Relaxed structures: amorphous La75Al25 oxide

A learned potential made each cell by melting and quenching, and DFT then relaxed it at 0 K.

A cell of the glass, with its volume free (Al10La30O60), relaxed in r2SCAN+rVV10:
100
Lattice="11.6505 0 0 0 11.6505 0 0 0 11.6505" pbc="T T T"
Al 10.107 0.564 0.029
O 9.826 2.299 0.064
O 2.594 2.707 0.306
O 1.172 7.55 0.315
O 5.432 3.777 0.429
La 1.154 4.928 0.453
Al 7.826 10.422 0.504
O 11.629 0.04 0.71
O 8.886 0 1.125
La 2.903 9.345 1.069
Al 3.892 3.489 1.217
O 3.518 11.624 1.182
O 10.79 5.994 1.383
O 3.149 5.026 1.561
O 5.934 6.839 1.779
O 7.337 9.408 1.849
O 7.192 2.244 1.936
O 10.589 9.094 1.931
La 1.732 1.318 2.103
Al 11.317 10.671 2.143
La 6.833 4.535 2.24
La 5.556 0.223 2.425
O 0.104 3.411 2.395
O 4.118 2.434 2.582
Al 10.613 4.748 2.58
Al 6.253 8.32 2.694
O 1.325 10.532 2.741
O 4.822 9.381 2.782
O 2.551 7.875 3.028
O 8.994 4.371 3.123
La 9.002 1.705 3.408
La 4.014 6.187 3.366
La 0.323 7.735 3.385
O 10.45 11.381 3.495
O 7.486 0 3.922
La 8.75 9.6 4.04
O 11.271 5.514 4.061
O 7.106 7.835 4.179
O 1.742 1.673 4.344
O 5.814 4.403 4.371
O 4.53 0.301 4.513
O 2.723 4.79 4.798
La 3.347 9.555 4.795
La 3.916 2.631 4.895
La 0.586 3.589 5.033
O 10.136 7.89 4.976
O 1.017 9.076 5.247
La 9.238 5.818 5.255
O 4.301 7.415 5.334
O 10.683 1.809 5.413
O 7.89 2.679 5.419
La 0.368 11.493 5.365
Al 6.688 3.9 5.846
La 6.375 11.592 5.953
O 7.857 9.85 6.25
O 5.013 9.787 6.416
La 6.393 7.843 6.611
O 7.395 5.295 6.687
La 3.076 6.2 6.793
O 2.35 2.875 6.864
O 5.555 3.003 6.866
O 10.27 4.374 6.913
La 11.429 8.279 7.119
O 1.881 11.562 7.17
La 9.34 2.129 7.275
O 10.737 10.67 7.327
Al 2.697 1.349 7.697
O 0.911 6.2 7.709
O 2.587 8.477 7.713
O 9.126 7.614 7.852
O 4.378 0.769 7.955
O 7.243 0.876 8.033
Al 5.777 1.849 8.176
O 4.84 6.342 8.188
La 0.935 3.955 8.593
La 4.135 9.875 8.566
La 8.602 10.012 8.609
La 8.768 5.551 8.748
O 6.389 9.018 8.844
O 11.053 2.203 9.007
La 0.427 11.35 9.233
O 2.074 1.71 9.293
O 8.541 3.262 9.47
O 11.516 8.767 9.598
O 5.492 2.494 9.75
La 1.982 7.525 9.771
La 4.931 4.823 9.879
O 2.471 5.15 10.024
O 9.792 11.568 10.094
Al 10.137 3.108 10.214
O 10.941 4.685 10.258
O 7.03 5.892 10.316
O 2.515 10.624 10.253
La 3.679 0.961 10.731
O 4.039 8.287 10.805
La 6.302 7.94 10.961
O 8.405 9.18 11.013
La 7.32 1.966 11.259
La 10.514 7.946 11.571
O 6.43 11.421 11.589

A cell of the glass, with its volume free (Al10La30O60), relaxed in r2SCAN+rVV10:
100
Lattice="11.7224 0 0 0 11.7224 0 0 0 11.7224" pbc="T T T"
La 5.608 5.904 0.126
La 5.968 1.894 0.189
O 8.193 2.578 0.253
O 3.525 9.99 0.448
O 11.229 10.851 0.893
O 3.546 1.322 1.192
O 0.449 3.916 1.158
La 0.291 6.742 1.242
O 4.162 7.356 1.235
O 7.154 7.279 1.402
La 2.784 3.395 1.507
La 5.631 9.238 1.534
O 9.556 4.647 1.787
O 5.865 11.646 1.835
La 1.799 10.227 1.919
O 8.825 0.464 1.999
O 9.927 8.073 2.048
O 5.953 2.865 2.269
Al 11.118 4.159 2.56
Al 7.366 11.523 2.69
La 8.421 2.799 2.78
O 1.503 8.111 2.79
O 4.12 4.931 2.891
La 10.068 10.26 3.011
O 7.647 9.884 3.24
Al 5.542 4.081 3.445
O 0.051 5.568 3.355
O 10.675 2.781 3.525
La 7.984 7.045 3.488
La 3.578 7.139 3.508
La 4.476 1.039 3.582
O 2.402 2.35 3.689
O 5.677 8.037 3.825
O 3.421 10.452 3.827
O 7.07 4.802 3.919
O 0.571 10.665 4.041
O 7.04 0.855 4.061
O 9.692 0.211 4.753
O 5.009 3.147 4.838
La 0.28 7.346 4.788
Al 2.054 10.332 5.025
La 11.694 1.295 5.052
O 9.561 7.798 5.159
O 2.252 6.087 5.258
Al 8.126 0.613 5.42
La 5.772 9.761 5.406
La 2.793 3.857 5.487
O 2.113 8.729 5.686
O 4.855 0.243 5.991
O 1.972 11.698 6.152
O 7.993 2.07 6.406
La 6.533 4.077 6.435
O 7.584 11.002 6.43
O 11.663 3.128 6.726
Al 9.376 6.894 6.675
O 7.881 5.992 6.833
O 11.04 6.174 6.776
Al 3.426 0.656 6.883
O 4.455 5.004 6.96
O 5.215 8.273 6.99
O 2.904 2.309 7.218
La 3.151 7.117 7.237
O 10.851 0.506 7.423
Al 11.701 4.698 7.501
La 9.34 10.347 7.986
La 6.261 0.59 8.146
La 9.628 2.366 8.125
O 9.39 7.953 8.078
O 1.538 5.041 8.252
O 3.668 0.124 8.526
O 5.989 2.869 8.536
La 1.062 1.044 8.582
La 6.65 7.414 8.632
O 10.584 4.6 8.924
O 1.808 8.071 8.852
O 7.222 9.759 8.864
La 3.949 3.945 9.058
O 8.502 0.588 9.196
La 11.457 7.348 9.198
O 4.631 6.34 9.629
O 10.886 2.087 10.135
O 10.467 9.606 10.083
O 2.278 2.452 10.205
O 1.163 11.223 10.327
O 5.758 11.667 10.439
La 0.708 4.054 10.498
Al 6.662 10.159 10.464
O 7.624 6.07 10.564
La 3.358 0.167 10.841
La 3.087 7.953 10.824
O 5.86 8.632 10.885
La 9.188 4.537 11.115
Al 0.084 10.089 11.094
O 10.521 6.47 11.154
O 1.87 5.918 11.342
La 9.5 0.525 11.416
O 4.68 3.764 11.451
La 8.798 8.11 11.699
O 0.937 8.691 11.696
O 7.903 10.297 11.713

A cell of the glass, with its volume free (Al10La30O60), relaxed in r2SCAN+rVV10:
100
Lattice="11.6474 0 0 0 11.6474 0 0 0 11.6474" pbc="T T T"
Al 1.643 6.626 0.009
O 0.899 5.041 0.064
Al 8.151 7.062 0.23
La 10.252 4.808 0.825
La 10.788 1.285 0.851
O 9.08 8.404 0.9
O 2.162 10.213 0.991
O 5.572 10.322 1.02
La 2.297 3.364 1.128
O 5.473 3.61 1.149
La 7.868 10.394 1.065
La 3.963 8.645 1.223
La 0.076 9.229 1.177
Al 5.162 1.847 1.256
O 8.807 2.906 1.392
O 8.108 5.91 1.552
O 1.823 7.127 1.746
O 0.005 3.184 2.034
O 6.585 1.19 2.081
O 3.652 1.58 2.067
O 4.872 6.543 2.206
O 10.931 6.394 2.502
O 0.091 11.598 2.607
O 9.124 0.432 2.747
Al 8.118 1.873 2.663
La 6.387 4.893 2.937
Al 0.916 6.383 3.086
La 9.018 7.562 3.269
O 10.55 9.406 3.35
La 2.34 11.599 3.261
O 3.852 9.514 3.432
O 7.548 9.476 3.559
La 5.719 11.013 3.642
Al 10.343 11.153 3.61
Al 0.342 3.334 3.742
O 1.427 4.777 3.74
O 7.813 2.919 4.012
O 1.438 2.057 4.254
La 3.8 7.19 4.443
O 1.278 7.344 4.524
O 4.884 4.733 4.612
O 8.591 5.516 4.793
O 10.64 3.349 4.863
O 4.152 0.778 5.012
Al 8.941 3.784 5.039
La 3.389 3.056 5.28
O 10.281 11.246 5.377
O 7.078 11.629 5.374
O 5.855 7.42 5.543
O 9.676 7.866 5.614
La 0.24 9.168 5.606
O 1.548 11.129 5.684
La 8.268 9.81 5.942
Al 9.102 6.359 6.296
La 0.223 1.294 6.426
La 0.973 5.548 6.438
O 3.702 8.879 6.532
O 8.256 3.55 6.639
O 3.273 5.955 6.571
La 6.853 1.642 6.847
La 5.717 5.352 6.851
Al 5.32 8.372 6.906
O 4.962 3.119 7.02
O 1.401 3.333 6.994
La 3.576 11.177 7.01
O 10.352 5.633 7.328
O 7.842 6.369 7.514
O 0.796 8.118 7.503
O 6.435 9.573 7.461
O 5.36 0.562 8.348
O 5.218 7.27 8.335
O 9.41 9.186 8.304
O 2.572 1.152 8.547
O 11.449 0.539 8.56
La 2.84 7.612 8.629
La 8.771 4.341 8.751
O 1.133 5.757 8.847
O 8.169 1.742 8.889
La 10.912 7.415 9.091
La 7.402 8.079 9.137
La 4.318 2.516 9.188
O 3.292 9.948 9.329
La 9.449 11.337 9.425
La 0.932 3.585 9.556
O 6.406 4.24 9.64
La 5.327 10.817 10.199
La 1.515 11.418 10.161
O 7.467 10.116 10.342
O 10.284 3.533 10.409
O 9.044 6.381 10.485
O 3.244 3.942 10.688
O 0.603 7.846 10.928
O 3.265 6.953 11.025
La 7.521 2.413 11.06
O 5.301 1.374 11.19
O 11.097 10.82 11.205
La 5.109 5.514 11.255
O 6.536 7.422 11.291
O 1.235 1.852 11.374
O 8.742 0.594 11.503

A cell of the glass, with its volume free (Al10La30O60), relaxed in r2SCAN+rVV10:
100
Lattice="11.6097 0 0 0 11.6097 0 0 0 11.6097" pbc="T T T"
Al 7.073 5.308 0.041
La 2.937 1.48 0.069
O 5.548 6.251 0.096
La 6.665 10.623 0.076
La 11.419 3.262 0.318
Al 8.944 8.162 0.257
La 3.278 9.233 0.292
O 4.523 11.286 0.575
O 9.067 2.948 0.697
La 11.03 11.098 0.656
La 3.433 4.967 0.794
O 10.424 8.649 1.1
O 0.661 1.238 1.238
O 1.738 7.726 1.153
O 7.694 8.869 1.234
La 6.543 2.371 1.271
O 7.003 4.655 1.691
La 11.288 6.566 1.889
O 2.439 3.428 2.059
O 8.941 11.521 2.085
O 4.903 9.352 2.271
O 11.292 4.342 2.362
O 2.53 10.81 2.417
Al 4.278 11.158 2.411
O 4.773 1.284 2.472
La 6.721 6.953 2.451
O 8.977 6.614 2.881
La 9.117 4.024 2.962
O 3.96 5.759 3.079
La 9.167 9.351 3.297
La 1.146 0.874 3.522
Al 8.958 0.901 3.578
La 1.768 8.715 3.608
O 11.541 10.225 3.561
O 7.544 2.05 3.709
O 10.415 1.883 3.812
O 0.824 6.534 3.95
Al 5.21 9.33 4.028
La 2.029 4.412 4.098
O 6.88 8.875 4.227
O 4.695 10.978 4.242
Al 4.51 6.391 4.615
La 5.162 1.584 4.676
O 4.082 8.138 4.723
O 6.241 6.106 4.824
O 2.937 2.176 4.861
O 8.923 11.377 4.954
O 9.477 4.253 5.275
O 9.691 8.276 5.304
O 0.626 0.626 5.806
O 3.513 5.656 5.845
La 10.894 6.334 5.893
O 1.055 8.612 5.876
La 10.755 2.495 6.189
La 10.985 10.208 6.198
O 0.651 4.239 6.265
La 7.367 4.39 6.267
La 7.507 7.951 6.357
O 5.414 0.685 6.888
La 7.805 0.265 6.988
La 2.59 1.32 7.125
O 8.665 6.039 7.072
La 2.875 8.103 7.155
Al 3.944 5.038 7.423
O 8.854 9.726 7.405
O 5.158 8.597 7.536
O 7.501 2.562 7.725
O 9.858 0.927 7.842
O 3.39 3.449 7.833
O 5.649 5.059 7.81
O 2.757 10.59 7.815
O 11.431 6.618 8.318
O 0.777 1.894 8.428
O 3.196 6.147 8.572
O 0.117 10.585 8.69
La 4.963 10.725 8.662
La 1.131 4.375 8.78
Al 11.226 0.668 8.917
O 7.585 7.77 8.874
Al 8.384 9.333 9.034
La 5.38 2.854 9.263
Al 1.76 10.365 9.25
O 7.358 10.732 9.333
O 10.404 3.838 9.353
La 9.287 5.837 9.36
La 5.48 7.07 9.441
O 3.861 1.082 9.481
O 2.269 8.68 9.558
La 8.724 2.27 9.925
O 7.324 4.402 10.189
La 0.242 7.848 10.258
O 9.482 8.932 10.349
O 10.601 0.92 10.537
O 5.207 9.16 10.528
O 1.921 3.659 10.841
O 6.781 1.345 10.868
O 1.737 10.902 10.932
O 11.362 5.893 11.177
O 4.739 3.234 11.553
O 8.385 6.524 11.588

A cell of the glass, with its volume free (Al10La30O60), relaxed in r2SCAN+rVV10:
100
Lattice="11.6724 0 0 0 11.6724 0 0 0 11.6724" pbc="T T T"
O 1.361 3.542 0.014
O 9.245 5.166 0.141
O 4.561 6.767 0.283
O 6.55 9.956 0.316
Al 7.443 8.419 0.512
O 6.945 1.007 0.822
O 10.526 1.321 0.895
O 9.182 8.516 0.925
Al 2.545 0.125 1.014
La 4.908 2.492 1.005
O 6.686 4.139 1.247
La 8.798 2.947 1.317
O 0.99 5.993 1.426
La 4.219 8.959 1.454
Al 6.858 11.136 1.644
O 3.696 4.299 2.033
O 2.722 1.518 2.055
La 10.261 6.352 2.078
O 6.64 7.902 2.057
O 2.717 10.54 2.243
La 1.262 3.47 2.256
La 5.475 5.833 2.302
O 10.999 10.143 2.261
Al 9.448 9.404 2.441
O 10.548 4.24 2.581
O 8.306 10.737 2.578
O 5.585 10.655 2.76
Al 1.663 6.548 2.943
O 3.071 7.575 2.944
La 10.514 0.45 3.377
O 8.841 2.242 3.487
O 5.33 2.032 3.567
O 0.246 7.326 3.73
O 9.109 8.393 3.799
La 3.915 0.161 3.89
O 0.35 2.242 4.048
O 1.878 5.109 4.007
La 6.877 9.067 4.344
La 1.624 9.252 4.442
La 4.053 3.691 4.691
O 5.408 5.674 4.664
La 10.343 3.791 4.937
O 9.063 5.732 4.941
La 7.207 1.777 5.019
O 0.833 11.451 5.017
O 3.89 9.759 5.232
Al 1.185 1.455 5.382
O 2.907 1.734 5.477
O 9.383 0.311 5.568
Al 1.633 5.669 5.643
La 10.248 7.592 5.727
O 6.619 11.079 5.671
O 2.111 7.309 5.899
O 8.57 3.246 6.307
O 5.779 3.327 6.331
O 6.76 7.766 6.317
O 0.101 5.273 6.355
La 4.402 6.999 6.407
La 7.304 5.286 6.472
O 0.246 9.192 6.452
Al 8.163 11.126 6.548
O 2.915 4.805 6.576
O 0.23 1.931 6.79
O 9.03 9.639 6.802
La 11.114 11.227 7.253
La 4.47 10.549 7.374
O 7.883 0.474 7.924
La 1.236 3.73 7.984
O 3.528 8.444 8.067
O 10.288 7.369 8.21
La 1.137 7.859 8.17
O 5.436 5.886 8.432
La 8.972 2.503 8.453
La 4.918 3.236 8.542
La 8.133 8.421 8.591
O 8.412 5.063 8.732
O 4.898 0.833 8.809
O 6.014 9.718 8.856
O 2.528 11.1 9.011
O 2.598 2.301 9.26
O 10.955 3.505 9.321
O 10.604 0.509 9.387
O 1.268 5.81 9.392
Al 3.388 0.798 9.71
O 7.068 2.682 9.792
La 10.423 5.672 9.833
La 4.879 7.9 9.867
O 0.419 9.369 9.87
La 6.859 0.005 10.062
O 8.669 10.072 10.074
Al 1.912 10.143 10.367
La 6.915 5.03 10.629
La 0.277 1.83 10.726
O 4.608 3.983 10.749
O 7.208 7.452 10.731
O 3.128 9.095 11.036
La 2.686 5.349 11.348
La 10.498 10.469 11.293
O 3.79 0.531 11.427
O 1.273 11.354 11.544

A cell of the glass, with its volume free (Al10La30O60), relaxed in r2SCAN+rVV10:
100
Lattice="11.5117 0 0 0 11.5117 0 0 0 11.5117" pbc="T T T"
O 2.707 1.382 0.12
O 11.339 1.761 0.082
O 10.883 5.118 0.109
O 6.959 2.677 0.394
Al 3.421 5.873 0.352
O 1.003 10.618 0.493
La 4.419 10.711 0.465
Al 1.194 0.841 0.777
O 8.517 8.589 0.845
O 4.939 5.209 0.934
O 8.798 0.272 1.109
La 10.252 7.079 1.342
La 6.513 6.919 1.499
O 6.109 0.325 1.633
O 2.367 5.492 1.681
O 8.403 5.454 1.71
O 1.129 8.003 1.763
Al 6.379 2.044 1.929
La 0.478 3.759 1.856
O 5.581 9.041 1.86
O 4.684 2.597 2.064
La 7.603 10.153 2.316
O 3.178 10.595 2.434
O 0.835 1.091 2.485
Al 1.781 6.735 2.792
La 0.899 10.002 3.073
O 10.123 10.227 3.114
O 7.383 2.413 3.324
La 4.237 4.611 3.285
O 0.305 5.895 3.281
O 10.35 3.44 3.417
La 9.666 1.182 3.479
La 3.064 1.346 3.576
O 1.932 3.533 3.811
O 6.196 5.814 3.809
O 9.437 7.203 3.765
O 3.068 7.096 3.939
La 4.453 9.274 3.866
La 8.347 4.685 4.039
Al 10.938 6.73 4.541
O 6.806 8.887 4.524
O 4.502 2.897 4.801
O 1.915 11.053 4.929
O 4.497 11.406 4.904
O 0.362 8.101 5.074
La 9.22 9.237 5.127
O 8.286 11.445 5.057
La 6.327 1.416 5.357
O 10.988 1.33 5.452
La 0.279 3.523 5.522
O 10.422 5.611 5.793
La 6.1 7.116 5.94
O 8.512 2.701 6.011
Al 0.762 0.251 6.133
Al 3.269 10.872 6.244
O 3.913 9.149 6.373
O 10.769 10.586 6.428
O 1.804 1.773 6.536
O 7.842 5.709 6.458
La 2.279 7.25 6.474
La 3.489 3.63 6.819
O 1.535 5.062 6.977
O 4.344 5.981 7.043
Al 9.418 6.256 7.119
O 5.751 2.814 7.168
La 9.228 0.662 7.264
O 9.484 8.003 7.321
O 1.734 10.722 7.363
O 4.199 0.329 7.489
La 7.776 3.737 7.875
O 6.897 0.692 8.039
La 11.317 9.372 8.247
Al 5.245 1.547 8.348
O 6.298 7.886 8.262
O 9.63 5.402 8.641
La 5.15 9.951 8.591
O 1.386 7.586 8.654
O 3.783 2.615 8.839
La 2.2 0.889 9.024
O 0.523 2.991 9.085
O 11.315 0.332 9.243
La 0.575 5.218 9.326
O 9.062 10.455 9.293
La 5.151 6.142 9.419
O 9.179 2.292 9.54
O 6.258 4.158 9.64
La 8.161 8.331 9.772
Al 10.897 1.958 9.884
O 3.232 10.157 9.928
O 5.213 0.925 10.078
O 2.95 5.005 10.424
O 6.45 9.918 10.507
La 7.455 0.639 10.551
O 10.882 8.426 10.669
O 7.168 6.471 10.783
La 1.822 8.568 10.897
La 4.489 3.027 11.125
La 8.357 4.42 11.148
O 3.843 7.467 11.294
La 10.285 10.623 11.386
